Relaxed structures from a DFT study of an adlayer of dmap on Ni/Si-terminated NiSi(111)

They can include metastable forms and reference structures, such as a clean host or a free molecule. Learned potentials proposed many of the starting structures, and made any amorphous part.

A slab (C25H60N5Ni42O5Si48), relaxed in rev-vdW-DF2 with the first 51 atoms held:
185
Lattice="12.2077 0 0 -3.6401 9.4845 0 0 0 30" pbc="T T F"
Si 10.925 0.632 6
Si 5.643 3.794 6
Si 0.36 6.955 6
Ni 10.224 2.833 6.214
Ni 4.942 5.995 6.214
Ni -0.341 9.156 6.214
Si 5.426 0.475 6.349
Si 0.144 3.637 6.349
Si 7.069 6.798 6.349
Si 1.746 1.488 6.425
Si 8.671 4.65 6.425
Si 3.389 7.811 6.425
Ni 3.874 2.291 6.56
Ni -1.409 5.453 6.56
Ni 5.516 8.614 6.56
Si 8.455 1.331 6.774
Si 3.172 4.492 6.774
Si -2.11 7.654 6.774
Ni 6.365 2.25 7.511
Ni 1.083 5.412 7.511
Ni 8.008 8.573 7.511
Ni -0.119 1.743 7.78
Ni 6.806 4.905 7.78
Ni 1.523 8.066 7.78
Si 9.998 2.662 8.517
Si 4.716 5.824 8.517
Si -0.567 8.985 8.517
Ni 2.372 1.702 8.731
Ni 9.297 4.863 8.731
Ni 4.015 8.025 8.731
Si 6.102 0.357 8.942
Si 4.499 2.505 8.866
Si 0.82 3.518 8.942
Si -0.783 5.667 8.866
Si 7.745 6.68 8.942
Si 6.142 8.828 8.866
Ni 8.229 1.16 9.077
Ni 2.947 4.321 9.077
Ni -2.336 7.483 9.077
Si 0.603 0.2 9.291
Si 7.528 3.361 9.291
Si 2.246 6.522 9.291
Ni 10.721 1.119 10.028
Ni 5.438 4.28 10.028
Ni 0.156 7.441 10.028
Ni 4.236 0.612 10.296
Ni -1.046 3.773 10.296
Ni 5.879 6.934 10.296
Si 2.147 1.531 11.033
Si 9.072 4.692 11.033
Si 3.789 7.854 11.033
Ni 1.43 3.725 11.235
Ni 8.353 6.901 11.221
Ni 6.742 0.606 11.258
Si 5.178 2.397 11.422
Si 3.581 4.504 11.447
Si -1.714 7.634 11.436
Si 6.806 8.716 11.441
Si 8.896 1.415 11.464
Si -0.129 5.536 11.471
Ni 2.036 6.314 11.549
Ni -3.25 9.46 11.507
Ni 7.33 3.195 11.595
Si 1.381 8.543 11.674
Si -0.343 2.209 11.756
Si 6.637 5.399 11.772
Ni 4.467 6.257 12.713
Ni -0.822 9.398 12.655
Ni 9.707 3.203 12.766
Ni 4.959 8.92 12.829
Ni 3.315 2.588 12.858
Ni -1.988 5.761 12.935
Si 6.586 0.201 13.595
Ni 5.772 2.458 13.631
Si 1.262 3.391 13.572
Si 8.185 6.623 13.602
Ni 7.411 8.87 13.641
Si 0.896 0.297 13.733
Ni 0.523 5.649 13.656
Ni 1.14 8.143 13.794
Ni -0.581 1.931 13.926
Ni 6.386 5.037 13.918
Si 2.581 6.506 13.858
Si 9.462 1.223 14.022
Si 4.282 0.852 14.148
Si -0.993 7.431 14.072
Si 4.251 4.212 14.176
Si 7.819 3.144 14.284
Si 5.849 7.323 14.309
Si -1.014 4.157 14.423
O -1.528 7.86 15.634
O 3.404 4.233 15.669
O 7.599 3.915 15.802
H 0.198 1.662 15.902
O 5.516 7.416 15.953
O -1.014 4.187 16.132
H 1.335 8.108 16.058
N 4.216 0.576 16.187
H 2.151 0.841 16.244
H 7.761 8.873 16.235
H 5.561 2.216 16.284
H 3.119 2.351 16.294
H 5.332 9.447 16.348
H 6.315 0.608 16.451
H 3.726 6.121 16.484
C 5.439 1.216 16.717
C 3.041 1.32 16.659
H 1.196 2.905 16.692
H 5.723 4.566 16.683
C 0.602 8.645 16.69
C 0.321 2.261 16.821
H 9.372 3.887 16.765
C 3.648 5.071 16.817
C -0.699 7.83 16.785
C 5.716 8.531 16.846
H -0.341 6.786 16.922
H 10.431 2.424 16.985
H 8.178 1.739 17.078
C -0.898 3.085 17.08
C 8.329 3.872 17.053
H 1.549 5.256 17.247
C 7.184 8.726 17.162
C 4.94 4.63 17.447
H 8.9 5.872 17.546
H 0.467 1.55 17.643
H 7.162 5.646 17.64
H 7.586 7.842 17.675
H 1.021 8.688 17.711
H 10.951 0.128 17.802
H 3.004 1.315 17.763
H 5.344 1.276 17.814
C 8.022 2.577 17.773
C 2.462 4.954 17.788
H 3.798 8.21 17.766
H 4.817 3.638 17.912
C 8.123 5.169 17.883
H -2.054 9.162 17.877
H -2.381 7.447 18.044
C -1.577 8.182 17.981
H 6.989 2.539 18.136
H 2.339 3.888 18.068
C 4.852 8.238 18.085
H 5.26 5.338 18.215
H 5.085 7.213 18.434
C -0.893 3.678 18.5
H 8.693 2.412 18.623
H -0.073 4.413 18.571
H 0.8 6.774 18.631
H 10.375 4.221 18.654
H -1.008 8.163 18.923
N 2.625 5.801 18.981
H 6.596 0.223 19.166
N 4.997 9.199 19.184
H 1.285 2.335 19.255
N 8.294 4.952 19.334
N -0.796 2.642 19.547
C 1.405 6.42 19.47
H 6.517 3.836 19.567
H -2.176 6.107 19.635
H 6.996 8.72 19.695
H 4.207 4.644 19.794
C 3.746 9.447 19.882
C 9.015 6.002 20.034
H 8.516 6.995 19.991
C 0.549 2.423 20.063
C 7.078 4.634 20.064
C 3.302 5.168 20.107
H 0.774 5.734 20.079
H 1.655 7.282 20.112
H 6.404 5.511 20.179
C 6.005 8.799 20.156
H 9.501 3.057 20.342
H 3.399 8.568 20.473
H 7.511 0.807 20.579
H 2.647 4.44 20.634
H 5.76 7.817 20.627
H 0.57 1.491 20.651
C 10.531 2.899 20.681
H 0.879 3.25 20.73
H 3.594 5.941 20.838
H 9.703 0.068 20.954
H 7.343 4.285 21.076
H 9.103 5.723 21.096
H -1.364 3.798 21.263
H 10.564 2.039 21.367

A slab (C25H60N5Ni42O5Si48), relaxed in rev-vdW-DF2 with the first 51 atoms held:
185
Lattice="12.2077 0 0 -3.6401 9.4845 0 0 0 30" pbc="T T F"
Si 10.925 0.632 6
Si 5.643 3.794 6
Si 0.36 6.955 6
Ni 10.224 2.833 6.214
Ni 4.942 5.995 6.214
Ni -0.341 9.156 6.214
Si 5.426 0.475 6.349
Si 0.144 3.637 6.349
Si 7.069 6.798 6.349
Si 1.746 1.488 6.425
Si 8.671 4.65 6.425
Si 3.389 7.811 6.425
Ni 3.874 2.291 6.56
Ni -1.409 5.453 6.56
Ni 5.516 8.614 6.56
Si 8.455 1.331 6.774
Si 3.172 4.492 6.774
Si -2.11 7.654 6.774
Ni 6.365 2.25 7.511
Ni 1.083 5.412 7.511
Ni 8.008 8.573 7.511
Ni -0.119 1.743 7.78
Ni 6.806 4.905 7.78
Ni 1.523 8.066 7.78
Si 9.998 2.662 8.517
Si 4.716 5.824 8.517
Si -0.567 8.985 8.517
Ni 2.372 1.702 8.731
Ni 9.297 4.863 8.731
Ni 4.015 8.025 8.731
Si 6.102 0.357 8.942
Si 4.499 2.505 8.866
Si 0.82 3.518 8.942
Si -0.783 5.667 8.866
Si 7.745 6.68 8.942
Si 6.142 8.828 8.866
Ni 8.229 1.16 9.077
Ni 2.947 4.321 9.077
Ni -2.336 7.483 9.077
Si 0.603 0.2 9.291
Si 7.528 3.361 9.291
Si 2.246 6.522 9.291
Ni 10.721 1.119 10.028
Ni 5.438 4.28 10.028
Ni 0.156 7.441 10.028
Ni 4.236 0.612 10.296
Ni -1.046 3.773 10.296
Ni 5.879 6.934 10.296
Si 2.147 1.531 11.033
Si 9.072 4.692 11.033
Si 3.789 7.854 11.033
Ni 8.361 6.895 11.22
Ni 6.74 0.604 11.265
Ni 1.44 3.745 11.287
Si 8.887 1.383 11.444
Si 5.198 2.405 11.374
Si -0.091 5.539 11.398
Si -1.712 7.627 11.441
Si 6.829 8.705 11.431
Si 3.601 4.531 11.492
Ni 2.08 6.319 11.528
Ni -3.244 9.463 11.505
Ni 7.333 3.215 11.64
Si 1.387 8.521 11.696
Si -0.335 2.208 11.751
Si 6.585 5.416 11.802
Ni -0.777 9.373 12.586
Ni 9.733 3.161 12.715
Ni 3.36 2.449 12.811
Ni 4.395 6.314 12.809
Ni 5.008 8.848 12.832
Ni -1.91 5.737 12.878
Ni 5.74 2.322 13.588
Si 1.323 3.285 13.587
Ni 0.636 5.506 13.558
Si 8.261 6.591 13.585
Ni 7.487 8.828 13.629
Si 0.967 0.312 13.715
Si 6.765 0.257 13.668
Ni 1.758 7.792 13.777
Ni -0.552 1.916 13.939
Si 4.292 4.213 13.949
Si -0.602 7.403 13.89
Si 9.53 1.156 13.98
Ni 6.437 5.023 13.956
Si 4.423 0.5 14.097
Si 7.819 2.97 14.12
Si -1.018 4.165 14.362
Si 5.919 7.282 14.352
Si 2.544 5.697 14.68
O -1.196 7.807 15.426
O 7.458 3.867 15.551
H 0.367 2.025 16.036
H 2.885 2.065 16.034
O -1.143 4.34 16.042
O 5.633 7.45 16.012
H 7.995 8.725 15.997
N 4.186 0.425 16.154
H 2.077 0.473 16.158
H 5.344 2.214 16.202
H 9.251 0.023 16.301
O 2.342 5.826 16.346
H 1.608 8.122 16.337
H 6.25 0.706 16.498
C 2.914 1.081 16.518
H -0.015 6.559 16.572
C -0.471 7.564 16.623
C 5.307 1.233 16.697
H 8.655 1.905 16.7
H 9.056 4.451 16.721
H 1.208 3.394 16.813
H 4.276 4.027 16.814
C 0.697 8.555 16.78
C 5.992 8.601 16.815
C 0.395 2.664 16.934
C 8.074 3.977 16.859
C 7.493 8.724 16.976
H 10.49 2.627 17.08
C -0.918 3.38 17.102
C 8.204 2.585 17.436
H 7.26 5.909 17.399
H 11.378 0.185 17.482
C 3.122 5.703 17.547
H 3.955 6.417 17.487
H 2.857 1.197 17.614
H 6.145 4.567 17.603
H -2.238 6.824 17.559
H 7.892 7.884 17.56
H 7.217 2.189 17.693
C 3.666 4.293 17.69
C 7.194 4.869 17.746
H 5.162 1.35 17.786
H 0.582 2.01 17.796
H 2.842 3.575 17.78
C -1.468 7.577 17.774
H 4.174 8.425 17.948
H -1.959 8.554 17.89
H 0.888 8.727 17.856
C 5.254 8.458 18.155
H 8.823 2.562 18.339
H 1.303 6.563 18.277
C -1.007 4.134 18.441
H 10.227 4.643 18.478
H -0.231 4.921 18.46
H 4.284 4.201 18.595
H 5.521 7.47 18.584
C 2.176 6.068 18.715
H -0.981 7.312 18.725
N 9.138 0.067 19.098
N 7.596 4.766 19.162
H 1.809 5.129 19.181
H 8.547 6.642 19.24
H 7.085 0.52 19.251
H 1.167 2.907 19.446
H 6.489 2.997 19.471
H 7.523 9.042 19.463
N -0.923 3.242 19.612
N 2.713 6.958 19.742
C 7.86 6.025 19.833
C 7.972 0.423 19.89
H 4.593 6.04 19.871
C 6.736 3.933 19.986
H 6.943 6.614 20.032
H 0.887 7.965 20.032
C 6.628 9.373 19.999
C 0.399 3.1 20.204
H 9.344 3.725 20.233
H 5.787 4.433 20.27
H 8.155 1.386 20.391
H 10.502 0.853 20.472
C 3.751 6.307 20.52
C 1.646 7.424 20.616
C 10.35 3.629 20.658
H 4.1 9.157 20.678
H 0.706 4.005 20.776
H 8.342 5.828 20.806
H 6.41 8.633 20.803
H 0.394 2.251 20.908
H 7.254 3.674 20.925
H 3.389 5.377 21.021
H -1.581 4.601 21.134
H 1.135 6.594 21.157
H 4.13 6.99 21.296
H 2.059 8.115 21.368
H 10.345 2.868 21.455

A slab (C30H72N6Ni42O6Si48), relaxed in rev-vdW-DF2 with the first 51 atoms held:
204
Lattice="12.2077 0 0 -3.6401 9.4845 0 0 0 30" pbc="T T F"
Si 10.925 0.632 6
Si 5.643 3.794 6
Si 0.36 6.955 6
Ni 10.224 2.833 6.214
Ni 4.942 5.995 6.214
Ni -0.341 9.156 6.214
Si 5.426 0.475 6.349
Si 0.144 3.637 6.349
Si 7.069 6.798 6.349
Si 1.746 1.488 6.425
Si 8.671 4.65 6.425
Si 3.389 7.811 6.425
Ni 3.874 2.291 6.56
Ni -1.409 5.453 6.56
Ni 5.516 8.614 6.56
Si 8.455 1.331 6.774
Si 3.172 4.492 6.774
Si -2.11 7.654 6.774
Ni 6.365 2.25 7.511
Ni 1.083 5.412 7.511
Ni 8.008 8.573 7.511
Ni -0.119 1.743 7.78
Ni 6.806 4.905 7.78
Ni 1.523 8.066 7.78
Si 9.998 2.662 8.517
Si 4.716 5.824 8.517
Si -0.567 8.985 8.517
Ni 2.372 1.702 8.731
Ni 9.297 4.863 8.731
Ni 4.015 8.025 8.731
Si 6.102 0.357 8.942
Si 4.499 2.505 8.866
Si 0.82 3.518 8.942
Si -0.783 5.667 8.866
Si 7.745 6.68 8.942
Si 6.142 8.828 8.866
Ni 8.229 1.16 9.077
Ni 2.947 4.321 9.077
Ni -2.336 7.483 9.077
Si 0.603 0.2 9.291
Si 7.528 3.361 9.291
Si 2.246 6.522 9.291
Ni 10.721 1.119 10.028
Ni 5.438 4.28 10.028
Ni 0.156 7.441 10.028
Ni 4.236 0.612 10.296
Ni -1.046 3.773 10.296
Ni 5.879 6.934 10.296
Si 2.147 1.531 11.033
Si 9.072 4.692 11.033
Si 3.789 7.854 11.033
Ni 6.721 0.571 11.227
Ni 1.438 3.733 11.228
Ni 8.363 6.894 11.228
Si 8.877 1.372 11.444
Si 3.594 4.534 11.444
Si -1.688 7.695 11.444
Si 5.126 2.375 11.452
Ni 7.28 3.113 11.462
Si -0.157 5.537 11.452
Ni 1.997 6.274 11.461
Si 6.768 8.698 11.452
Ni -3.286 9.436 11.462
Si -0.315 2.223 11.849
Si 6.61 5.385 11.849
Si 1.328 8.546 11.849
Ni 9.804 3.149 12.74
Ni 4.522 6.31 12.739
Ni -0.76 9.472 12.739
Ni 3.31 2.647 12.912
Ni -1.972 5.808 12.912
Ni 4.953 8.969 12.912
Si 0.882 0.448 13.57
Si 6.573 0.369 13.572
Ni 5.796 2.542 13.64
Si 1.29 3.53 13.573
Si 7.807 3.609 13.57
Ni 0.514 5.703 13.639
Si 8.215 6.691 13.573
Si 2.524 6.772 13.569
Ni 7.439 8.864 13.64
Si 9.611 1.191 14.041
Si 4.329 4.353 14.04
Si -0.952 7.515 14.038
Ni -0.492 2.103 14.149
Ni 6.434 5.264 14.149
Ni 1.152 8.427 14.149
Si 4.138 1.203 14.583
Si -1.143 4.364 14.582
Si 5.782 7.525 14.583
O 9.026 1.485 15.599
O 3.745 4.649 15.597
O -1.535 7.814 15.596
H 6.753 2.748 15.919
H 1.474 5.912 15.917
H 8.393 9.073 15.919
H 1.451 0.294 15.975
H 1.857 2.416 15.994
H 8.378 3.454 15.973
H 8.784 5.576 15.992
H 3.098 6.62 15.971
H 3.502 8.743 15.992
N -0.114 1.699 16.162
N 6.814 4.858 16.162
N 1.532 8.023 16.161
O 3.704 1.266 16.298
O -1.575 4.429 16.297
O 5.348 7.588 16.299
C 0.44 0.37 16.386
H 5.927 0.502 16.373
C 7.368 3.529 16.385
H 0.643 3.662 16.373
C 2.088 6.694 16.384
H 7.569 6.822 16.373
H 9.967 0.019 16.61
C 0.947 2.635 16.562
H 4.683 3.18 16.607
C 7.874 5.794 16.562
H -0.598 6.344 16.604
C 2.592 8.959 16.561
C 9.711 1.063 16.767
C 4.429 4.225 16.766
C -0.852 7.389 16.764
C 10.964 1.837 17.081
H 10.691 2.871 17.079
C 5.684 4.995 17.082
H 5.414 6.03 17.083
C 0.403 8.158 17.081
H 0.133 9.193 17.084
H 0.484 0.22 17.474
H 7.414 3.379 17.473
H 2.134 6.544 17.471
H 5.965 2.044 17.556
H 1.157 2.505 17.638
H 0.687 5.206 17.552
H 8.085 5.665 17.637
H 7.61 8.363 17.556
H 2.803 8.829 17.637
H 7.764 0.907 17.723
C 3.821 1.631 17.741
H 2.481 4.07 17.719
C -1.456 4.794 17.74
H 9.407 7.232 17.716
C 5.466 7.952 17.742
H 3.345 2.588 17.77
H -1.933 5.751 17.769
H 4.991 8.909 17.771
C 8.762 1.29 17.946
C 3.48 4.452 17.943
C -1.802 7.615 17.94
H 11.308 1.536 18.095
H 8.649 2.348 18.113
H 6.027 4.691 18.095
H 3.366 5.511 18.107
H 0.746 7.853 18.094
H -1.917 8.674 18.103
C 5.234 1.742 18.3
C -0.043 4.908 18.297
C 6.88 8.063 18.3
H 1.953 0.807 18.476
H 8.885 3.966 18.47
H 3.597 7.13 18.477
H 5.572 0.8 18.745
H 0.296 3.967 18.746
H 7.218 7.12 18.746
C 2.978 0.906 18.835
C 9.908 4.069 18.833
C 4.623 7.228 18.836
H 9.117 0.852 18.89
H 3.833 4.016 18.888
H -1.45 7.181 18.886
H 5.235 2.502 19.096
H 10.294 3.078 19.112
H -0.042 5.671 19.09
H 5.005 6.235 19.112
H 6.881 8.823 19.095
H -0.278 9.399 19.112
H 0.913 2.299 19.768
H 7.827 5.436 19.766
H 2.559 8.622 19.77
N 9.851 4.915 20.048
N 2.93 1.752 20.052
N 4.575 8.072 20.053
C 8.487 5.038 20.548
C 1.567 1.892 20.55
C 3.212 8.214 20.552
H 4.827 1.19 20.806
H -0.452 4.378 20.802
H 6.472 7.507 20.805
H 1.13 0.923 20.892
H 8.064 4.063 20.89
H 2.774 7.245 20.892
C 3.78 1.251 21.125
C -1.499 4.427 21.121
C 5.425 7.571 21.125
H 1.553 2.589 21.403
H 8.465 5.734 21.4
H 3.199 8.91 21.405
H 3.467 0.238 21.473
H 10.408 3.411 21.471
H 5.11 6.559 21.474
H 3.727 1.937 21.984
H -1.56 5.113 21.979
H 5.374 8.257 21.984

A slab (C30H72N6Ni42O6Si48), relaxed in rev-vdW-DF2 with the first 51 atoms held:
204
Lattice="12.2077 0 0 -3.6401 9.4845 0 0 0 30" pbc="T T F"
Si 10.925 0.632 6
Si 5.643 3.794 6
Si 0.36 6.955 6
Ni 10.224 2.833 6.214
Ni 4.942 5.995 6.214
Ni -0.341 9.156 6.214
Si 5.426 0.475 6.349
Si 0.144 3.637 6.349
Si 7.069 6.798 6.349
Si 1.746 1.488 6.425
Si 8.671 4.65 6.425
Si 3.389 7.811 6.425
Ni 3.874 2.291 6.56
Ni -1.409 5.453 6.56
Ni 5.516 8.614 6.56
Si 8.455 1.331 6.774
Si 3.172 4.492 6.774
Si -2.11 7.654 6.774
Ni 6.365 2.25 7.511
Ni 1.083 5.412 7.511
Ni 8.008 8.573 7.511
Ni -0.119 1.743 7.78
Ni 6.806 4.905 7.78
Ni 1.523 8.066 7.78
Si 9.998 2.662 8.517
Si 4.716 5.824 8.517
Si -0.567 8.985 8.517
Ni 2.372 1.702 8.731
Ni 9.297 4.863 8.731
Ni 4.015 8.025 8.731
Si 6.102 0.357 8.942
Si 4.499 2.505 8.866
Si 0.82 3.518 8.942
Si -0.783 5.667 8.866
Si 7.745 6.68 8.942
Si 6.142 8.828 8.866
Ni 8.229 1.16 9.077
Ni 2.947 4.321 9.077
Ni -2.336 7.483 9.077
Si 0.603 0.2 9.291
Si 7.528 3.361 9.291
Si 2.246 6.522 9.291
Ni 10.721 1.119 10.028
Ni 5.438 4.28 10.028
Ni 0.156 7.441 10.028
Ni 4.236 0.612 10.296
Ni -1.046 3.773 10.296
Ni 5.879 6.934 10.296
Si 2.147 1.531 11.033
Si 9.072 4.692 11.033
Si 3.789 7.854 11.033
Ni 6.721 0.571 11.228
Ni 1.438 3.732 11.229
Ni 8.363 6.894 11.228
Si 8.877 1.37 11.444
Si 3.594 4.532 11.444
Si -1.689 7.693 11.444
Si 5.126 2.375 11.451
Ni 7.28 3.111 11.461
Si -0.156 5.536 11.451
Ni 1.997 6.273 11.461
Si 6.769 8.698 11.451
Ni -3.285 9.435 11.461
Si -0.315 2.222 11.849
Si 6.61 5.383 11.849
Si 1.328 8.545 11.849
Ni 9.805 3.146 12.74
Ni 4.522 6.308 12.739
Ni -0.76 9.469 12.739
Ni 3.311 2.644 12.911
Ni -1.972 5.805 12.911
Ni 4.953 8.966 12.912
Si 0.882 0.444 13.57
Si 6.573 0.364 13.573
Ni 5.797 2.538 13.639
Si 1.29 3.525 13.573
Si 7.807 3.606 13.57
Ni 0.514 5.699 13.639
Si 8.216 6.687 13.573
Si 2.525 6.767 13.57
Ni 7.439 8.86 13.639
Si 9.611 1.188 14.04
Si 4.33 4.35 14.038
Si -0.953 7.511 14.039
Ni -0.492 2.098 14.149
Ni 6.434 5.26 14.149
Ni 1.151 8.421 14.149
Si 4.139 1.198 14.581
Si -1.143 4.359 14.581
Si 5.781 7.521 14.582
O 9.026 1.481 15.597
O 3.745 4.645 15.596
O -1.539 7.804 15.597
H 6.753 2.743 15.917
H 1.469 5.904 15.917
H 8.393 9.064 15.918
H 1.45 0.285 15.973
H 1.857 2.406 15.994
H 8.378 3.45 15.972
H 8.783 5.572 15.993
H 3.094 6.611 15.973
H 3.499 8.732 15.993
N -0.114 1.69 16.162
N 6.813 4.853 16.161
N 1.529 8.014 16.161
O 3.706 1.26 16.297
O -1.576 4.42 16.297
O 5.349 7.582 16.298
C 0.44 0.361 16.385
H 5.926 0.493 16.373
C 7.368 3.524 16.384
H 0.643 3.653 16.373
C 2.084 6.686 16.385
H 7.569 6.817 16.374
H 9.964 0.011 16.607
C 0.947 2.625 16.563
H 4.683 3.174 16.604
C 7.873 5.789 16.562
H -0.6 6.335 16.606
C 2.59 8.95 16.562
C 9.709 1.056 16.766
C 4.428 4.219 16.764
C -0.855 7.38 16.765
C 10.964 1.827 17.081
H 10.693 2.862 17.081
C 5.683 4.989 17.081
H 5.412 6.024 17.082
C 0.399 8.151 17.081
H 0.127 9.186 17.079
H 0.485 0.211 17.473
H 7.414 3.374 17.471
H 2.128 6.535 17.472
H 5.968 2.036 17.553
H 1.157 2.496 17.638
H 0.685 5.196 17.555
H 8.084 5.659 17.638
H 7.609 8.358 17.557
H 2.8 8.82 17.638
H 7.762 0.898 17.719
C 3.824 1.623 17.74
H 2.48 4.06 17.715
C -1.459 4.784 17.74
H 9.405 7.221 17.718
C 5.466 7.945 17.742
H 3.348 2.58 17.77
H -1.935 5.74 17.77
H 4.989 8.902 17.771
C 8.76 1.282 17.943
C 3.478 4.444 17.941
C -1.805 7.605 17.942
H 11.307 1.525 18.094
H 8.644 2.34 18.108
H 6.026 4.685 18.094
H 3.362 5.503 18.105
H 0.743 7.849 18.093
H -1.921 8.663 18.108
C 5.238 1.736 18.298
C -0.045 4.896 18.299
C 6.879 8.058 18.301
H 1.957 0.797 18.47
H 8.88 3.959 18.471
H 3.597 7.121 18.474
H 5.577 0.795 18.746
H 0.293 3.954 18.746
H 7.218 7.116 18.747
C 2.981 0.897 18.832
C 9.905 4.058 18.833
C 4.622 7.22 18.834
H 9.114 0.846 18.887
H 3.831 4.009 18.885
H -1.451 7.168 18.887
H 5.239 2.499 19.091
H 10.288 3.066 19.109
H -0.045 5.658 19.092
H 5.005 6.227 19.111
H 6.879 8.819 19.095
H -0.275 9.39 19.11
H 0.905 2.273 19.768
H 7.834 5.44 19.768
H 2.554 8.607 19.769
N 2.927 1.743 20.049
N 9.854 4.902 20.05
N 4.572 8.064 20.051
C 1.564 1.87 20.548
C 8.491 5.035 20.549
C 3.209 8.2 20.55
H 4.83 1.196 20.801
H -0.454 4.345 20.802
H 6.471 7.506 20.805
H 1.136 0.896 20.887
H 8.059 4.063 20.888
H 2.775 7.229 20.89
C 3.783 1.249 21.121
C -1.501 4.404 21.122
C 5.424 7.566 21.124
H 1.544 2.564 21.403
H 8.474 5.729 21.403
H 3.194 8.895 21.404
H 3.477 0.235 21.47
H 10.397 3.391 21.47
H 5.113 6.552 21.472
H 3.725 1.936 21.979
H -1.555 5.09 21.98
H 5.37 8.252 21.983
